Relaxed structures: amorphous Si89Sr11 oxynitride with 12% N

A learned potential made each cell by melting and quenching, and set its density. DFT then relaxed only the atoms.

A cell of the glass (N6O44Si25Sr3), relaxed in r2SCAN:
78
Lattice="10.4019 0 0 0 10.4019 0 0 0 10.4019" pbc="T T T"
O 0.569 1.25 0.018
O 1.976 6.989 0.047
Si 1.168 5.562 0.074
Si 5.896 7.89 0.151
O 4.334 8.317 0.173
O 6.834 9.244 0.305
O 2.148 9.623 0.284
Si 6.947 0.459 0.508
Si 9.678 1.986 0.658
Si 2.824 8.207 0.691
O 8.464 0.922 0.864
N 6.297 6.641 1.162
O 0.587 5.241 1.559
O 5.916 0.959 1.685
Sr 4.946 4.507 1.738
O 9.997 2.617 2.145
O 8.94 6.673 2.183
O 2.927 7.797 2.278
Si 7.303 6.7 2.445
Si 10.2 5.863 2.8
Si 5.215 1.117 3.21
O 7.062 5.278 3.349
O 10.139 0.473 3.442
O 3.733 0.383 3.531
N 4.555 2.684 3.511
O 6.987 7.873 3.525
Si 0.115 2.028 3.59
O 0.984 6.574 3.679
Si 2.15 7.716 3.682
O 1.704 2.318 3.751
O 9.575 4.839 3.931
O 1.501 9.132 3.971
O 9.383 8.483 4.107
Si 3.224 1.835 4.217
O 6.24 0.421 4.301
Si 0.035 9.632 4.396
Si 8.101 5.123 4.608
Si 7.975 8.081 4.808
O 9.771 2.441 5.007
O 3.046 7.278 4.977
O 8.271 6.538 5.403
O 7.62 4.094 5.748
O 4.819 9.082 5.739
Si 6.183 9.989 5.728
O 3.093 1.668 5.871
O 0.073 10.001 5.964
N 7.487 9.011 6.058
Si 3.609 8.208 6.235
Sr 1.217 5.517 6.537
Si 9.779 2.274 6.63
O 2.431 9.144 6.802
O 6 0.635 6.967
O 5.964 5.66 7.025
O 0.257 7.616 6.995
O 0.792 1.699 7.098
Si 0.838 9.092 7.092
Si 6.968 4.421 7.217
O 8.478 1.574 7.335
Si 2.378 2.011 7.31
O 9.886 3.769 7.321
O 3.89 7.107 7.409
N 2.687 3.625 7.69
O 6.331 3.066 7.77
Si 6.917 1.556 7.886
Sr 8.446 7.565 7.995
Si 5.08 6.333 8.234
O 8.012 4.971 8.369
O 0.562 9.717 8.58
O 2.614 1.026 8.656
Si 9.474 4.318 8.847
Si 3.244 4.302 9.048
O 6.088 7.436 8.951
N 0.113 5.539 9.203
O 6.707 1.141 9.444
N 4.549 5.223 9.354
Si 1.502 0.225 9.57
O 9.234 3.154 9.985
O 2.32 4.341 10.394

A cell of the glass (N6O44Si25Sr3), relaxed in r2SCAN:
78
Lattice="10.4019 0 0 0 10.4019 0 0 0 10.4019" pbc="T T T"
O 4.829 3.692 0.014
Si 0.615 9.886 0.006
O 8.819 3.12 0.061
O 9.562 9.256 0.421
O 4.202 10.384 0.378
N 1.878 8.799 0.475
O 6.88 10 0.502
O 0.816 0.872 0.862
Si 5.563 0.23 1.281
Si 8.211 9.635 1.314
Si 8.42 3.926 1.421
O 9.401 5.306 1.397
Si 5.54 3.317 1.481
O 6.857 4.35 1.458
N 5.883 1.761 1.655
O 7.911 8.178 1.968
Si 1.861 8.348 2.167
O 8.605 0.365 2.369
O 2.527 1.893 2.419
O 0.598 7.277 2.371
Si 1.23 0.905 2.467
O 5.297 9.662 2.575
O 8.81 3.048 2.663
O 4.477 3.694 2.719
Si 9.977 6.048 2.787
O 3.305 7.877 2.791
O 1.544 9.771 2.935
Si 8.919 1.601 3.417
O 0.171 1.48 3.514
Si 3.426 2.731 3.487
Si 7.586 7.65 3.454
Si 4.684 8.503 3.485
O 0.434 5.003 3.64
O 8.575 6.35 3.576
O 5.975 7.463 3.706
O 2.544 3.7 4.41
O 8.238 8.702 4.498
O 3.922 1.581 4.573
O 8.103 1.636 4.744
Si 1.385 4.665 4.897
N 4.303 9.206 5.022
Si 3.591 0.32 5.538
O 2.041 6.042 5.506
O 0.037 7.659 5.497
Si 9.126 8.565 5.825
O 0.519 4.016 6.103
O 2.141 0.268 6.315
Sr 6.509 1.971 6.364
Si 5.329 9.296 6.432
O 9.629 10.006 6.426
Si 1.165 7.006 6.46
O 6.898 9.754 6.509
O 4.644 0.39 6.801
O 8.404 7.699 7.016
O 1.912 8.214 7.192
N 5.539 8.077 7.532
Si 0.455 4.405 7.687
O 0.598 6.085 7.702
Si 1.849 9.756 7.658
Si 7.222 8.549 7.842
Si 9.37 0.151 7.945
O 4.548 3.081 7.887
O 8.915 1.724 8.099
O 9.272 4.361 8.197
O 6.941 3.352 8.645
O 5.455 5.547 8.643
O 8.195 9.68 8.611
O 1.354 3.598 8.668
O 3.039 9.903 8.734
N 0.506 10.209 8.687
Si 8.511 3.103 8.891
Si 5.396 3.967 8.879
Si 5.43 7.144 8.987
O 7.086 7.494 9.228
Sr 2.99 2.114 9.487
Sr 9.317 6.796 9.586
N 4.317 7.652 10.062
Si 3.483 9.036 10.112

A cell of the glass (N6O44Si25Sr3), relaxed in r2SCAN:
78
Lattice="10.4019 0 0 0 10.4019 0 0 0 10.4019" pbc="T T T"
O 6.349 2.685 0.326
Si 6.74 4.222 0.267
O 1.13 8.703 0.255
Si 1.857 3.022 0.563
Si 1.578 7.209 0.604
O 3.167 6.74 0.718
Si 6.254 1.129 0.766
O 5.449 5.118 0.85
O 0.334 3.597 0.94
O 9.117 9.306 0.924
O 2.9 4.178 1.029
Si 3.303 0.517 1.31
O 8.033 4.372 1.296
Si 3.873 5.397 1.33
O 4.85 0.981 1.585
O 2.213 1.773 1.569
O 7.396 0.634 1.805
Si 9.505 3.953 1.947
Si 7.914 9.479 2.031
O 0.982 7.031 2.085
O 6.7 8.467 2.074
O 2.92 9.846 2.414
Sr 0.605 10.357 2.542
O 9.734 5.284 2.854
Sr 6.739 6.229 2.869
O 9.324 2.691 2.975
O 4.069 5.535 2.976
Si 0.428 6.349 3.429
O 8.82 9.367 3.433
Sr 4.874 9.882 3.918
O 1.679 5.664 4.162
O 0.991 1.927 4.366
Si 3.189 5.131 4.357
O 10.204 7.456 4.402
Si 9.855 2.467 4.513
O 3.135 3.526 4.512
O 7.586 7.21 4.642
Si 8.763 8.248 4.706
O 6.74 0.155 4.98
O 9.894 3.922 5.218
Si 2.315 2.319 5.334
O 9.045 1.39 5.355
N 3.304 1.002 5.532
N 3.928 5.885 5.71
Si 7.962 0.289 5.951
O 3.823 8.77 6.226
N 8.761 9.114 6.191
N 1.545 3.186 6.744
Si 0.043 4.137 6.733
O 6.498 4.802 6.766
Si 3.675 7.258 6.834
Si 3.528 10.376 6.815
Si 4.91 5.112 6.978
O 0.468 5.654 7.144
O 7.492 0.791 7.453
O 4.211 3.712 7.503
O 9.02 4.049 7.585
O 8.257 6.636 7.599
O 4.887 0.169 7.692
O 2.279 7.377 7.672
Si 8.366 8.273 7.669
O 2.243 0.084 7.805
Si 7.775 5.102 7.767
O 4.768 6.524 7.847
Si 2.651 3.493 8.058
O 6.887 8.785 8.149
Si 1.441 6.161 8.323
Si 6.369 10.326 8.255
O 2.448 4.968 8.672
O 9.485 8.601 8.812
Si 1.872 0.74 9.252
O 7.161 4.827 9.263
N 2.245 2.482 9.374
O 6.343 0.276 9.83
N 0.323 0.577 9.822
O 0.817 6.406 9.801
Si 10.156 9.451 10.029
O 3.118 0.12 10.176

A cell of the glass (N6O44Si25Sr3), relaxed in r2SCAN:
78
Lattice="10.4019 0 0 0 10.4019 0 0 0 10.4019" pbc="T T T"
O 0.484 6.718 0.141
O 0.623 1.464 0.255
Si 0.568 10.251 0.294
O 4.83 3.636 0.561
Si 5.688 5.028 0.686
O 9.089 2.97 0.838
O 7.011 10.034 0.795
Si 7.474 3.079 1.053
Si 3.473 3.025 1.259
O 4.625 6.128 1.301
N 7.008 4.578 1.617
O 2.682 4.373 1.82
Si 0.507 6.642 1.768
O 0.891 9.93 1.871
O 7.13 1.798 2.069
O 2.079 6.877 2.161
Si 7.335 0.197 2.311
O 10.171 5.371 2.341
Si 3.308 5.825 2.25
N 3.682 1.882 2.432
O 9.961 7.854 2.458
O 8.867 10.281 2.783
Si 10.227 9.385 2.967
Sr 8.008 6.217 3.137
O 6.451 9.737 3.388
Sr 0.229 3.534 3.695
O 3.846 5.831 3.762
Si 3.63 1.539 4.074
O 0.26 9.367 4.531
O 4.334 0.092 4.579
O 2.06 1.648 4.711
Si 5.526 9.414 4.734
O 5.058 7.828 4.832
O 8.621 4.933 4.932
Si 4.317 6.374 5.197
O 1.754 4.234 5.257
N 4.103 2.692 5.406
O 6.849 3.054 5.505
Si 2.408 2.913 5.797
O 5.324 5.211 5.787
Si 5.388 3.567 6.025
Si 8.211 3.853 6.002
O 9.543 2.9 6.122
O 6.515 9.521 6.063
Si 0.1 9.504 6.165
O 3.127 6.542 6.274
O 10.38 0.633 6.586
O 9.05 8.837 6.55
O 1.329 8.912 7.027
Si 0.033 2.089 7.232
Si 7.546 8.884 7.154
N 1.689 2.623 7.432
O 7.805 4.231 7.548
O 5.436 3.28 7.71
O 7.199 7.368 7.661
Si 2.505 6.279 7.755
O 0.881 6.154 7.939
O 3.593 10.097 8.059
Si 2.395 9.109 8.301
O 3.02 4.847 8.406
O 9.599 2.107 8.633
Si 6.643 3.931 8.638
O 2.925 7.58 8.616
O 7.452 9.788 8.554
Si 2.123 3.546 8.865
O 8.947 5.868 9.093
Si 7.495 6.575 9.072
Sr 4.898 1.148 9.192
Si 0.127 5.709 9.317
N 6.287 5.408 9.454
N 0.655 4.081 9.64
O 1.563 9.581 9.65
O 6.982 2.8 9.814
O 2.88 2.649 10.055
Si 10.146 2.689 10.061
Si 7.933 9.324 10.062
O 7.606 7.742 10.224
O 9.465 9.716 10.322

A cell of the glass (N6O44Si25Sr3), relaxed in r2SCAN:
78
Lattice="10.4019 0 0 0 10.4019 0 0 0 10.4019" pbc="T T T"
O 5.221 0.44 0.034
O 7.587 9.764 0.093
O 10.33 1.472 0.523
O 7.608 1.917 0.514
Si 0.839 0.113 0.622
Si 6.716 0.564 0.688
Si 9.108 2.526 0.718
O 2.549 3.105 0.747
O 7.701 6.274 0.859
O 3.891 8.656 0.862
Sr 9.679 7.203 1.536
O 6.558 0.441 2.292
O 9.119 3.056 2.264
N 1.043 10.14 2.35
Si 2.592 3.04 2.382
Si 4.374 8.281 2.39
O 5.966 8.348 2.616
O 3.222 1.558 2.688
O 0.145 5.4 2.65
N 8.68 9.206 2.764
O 3.885 6.819 2.91
O 1.14 3.007 3.093
Si 10.219 3.97 3.141
O 3.445 4.242 3.092
Si 7.073 9.461 3.142
Si 2.489 0.197 3.216
O 3.64 9.423 3.328
Si 10.097 9.628 3.514
Si 3.869 5.563 3.951
Sr 7.798 1.838 4.117
O 0.376 8.249 4.181
O 9.433 3.887 4.611
O 6.739 9.96 4.633
O 9.89 0.323 4.706
O 5.307 5.283 4.671
O 2.233 0.458 4.801
O 2.94 5.937 5.247
O 9.464 6.325 5.576
Si 10.33 7.693 5.651
Si 9.022 4.811 5.906
Sr 4.835 9.873 5.941
O 7.393 4.731 6.042
Si 1.882 1.304 6.143
O 1.279 2.802 6.078
Si 5.824 5.152 6.226
O 8.566 1.465 6.295
O 9.475 8.843 6.367
Si 9.6 0.096 6.498
O 1.247 7.379 6.545
O 3.419 1.515 6.721
Si 2.371 6.25 6.743
O 5.01 3.902 6.941
O 5.618 6.662 6.95
O 0.784 0.434 6.959
N 5.939 1.247 7.258
N 9.716 4.172 7.371
O 1.877 4.907 7.437
Si 4.695 2.34 7.507
Si 0.939 3.611 7.46
Si 7.581 1.344 7.631
O 3.355 6.821 7.907
N 8.655 0.059 8.141
Si 4.827 7.337 8.301
O 7.673 2.76 8.426
Si 8.603 4.033 8.682
O 7.699 5.359 8.743
O 4.402 8.97 8.671
O 1.393 2.721 8.761
O 4.003 2.51 8.996
O 8.462 7.793 9.221
Si 8.768 9.388 9.439
O 5.811 6.976 9.503
Si 2.598 2.203 9.768
Si 7.411 6.604 9.768
O 9.359 3.756 10.101
Si 3.976 9.827 10.107
N 2.452 0.445 10.203
O 10.274 9.391 10.261

A cell of the glass (N6O44Si25Sr3), relaxed in r2SCAN:
78
Lattice="10.4019 0 0 0 10.4019 0 0 0 10.4019" pbc="T T T"
Si 2.54 2.677 0.055
Si 1.256 5.416 0.17
O 3.181 9.138 0.333
O 1.461 3.836 0.436
O 5.1 0.466 0.589
Si 4.71 9.332 0.764
Si 5.252 1.992 1.051
O 5.529 6.009 1.095
O 0.862 9.628 1.142
N 3.752 2.795 1.354
Si 7.963 3.03 1.513
O 1.196 6.133 1.642
O 7.622 4.58 1.697
N 6.589 2.136 2.198
O 9.395 2.726 2.208
O 5.035 8.906 2.275
Si 6.397 5.472 2.392
Si 1.186 9.974 2.691
Si 3.848 3.631 2.87
O 3.297 7.129 3.02
O 0.946 1.151 3.089
Si 2.017 6.13 3.062
N 5.397 4.315 3.234
O 2.604 4.592 3.247
O 2.743 9.748 3.173
O 6.925 6.594 3.331
Si 3.928 8.571 3.404
Si 10.105 2.107 3.519
Si 5.94 2.735 3.731
O 0.312 9.063 3.66
O 4.301 2.276 3.862
O 8.95 1.178 4.19
O 1.138 6.66 4.319
O 0.211 3.216 4.608
O 4.543 8.88 4.833
Si 0.405 8.025 4.921
Sr 7.127 7.997 5.071
N 6.72 2.314 5.225
Sr 3.269 0.439 5.433
O 9.396 7.816 5.517
Si 8.313 1.488 5.646
O 1.469 8.84 6.061
O 7.791 0.051 6.282
Si 0.158 3.217 6.278
O 4.289 2.873 6.611
N 9.426 2.083 6.738
Si 5.792 2.299 6.68
O 1.734 2.846 6.759
O 10.297 4.653 6.985
O 5.485 0.684 7.107
O 3.131 5.134 7.343
Si 3.045 3.528 7.478
Si 1.693 8.276 7.604
Si 6.833 10.214 7.579
O 0.79 6.98 7.671
O 6.754 2.978 7.804
O 8.617 6.529 7.758
O 3.214 7.731 7.818
O 6.812 8.606 7.754
Si 10.073 5.887 8.002
Si 3.47 6.261 8.481
Si 8.076 7.807 8.641
O 1.44 9.4 8.777
O 7.304 0.701 8.885
Sr 9.905 0.754 8.915
O 5.018 6.143 8.922
O 3.218 3.178 9.024
O 9.085 8.949 8.973
Si 7.022 2.287 9.247
O 10.355 5.53 9.586
O 2.532 6.059 9.789
O 7.425 6.913 9.842
N 1.848 1.221 10.129
O 5.725 2.685 10.068
Si 5.86 6.813 10.149
O 5.497 8.391 10.169
O 8.236 2.626 10.296
Si 1.905 10.001 10.294
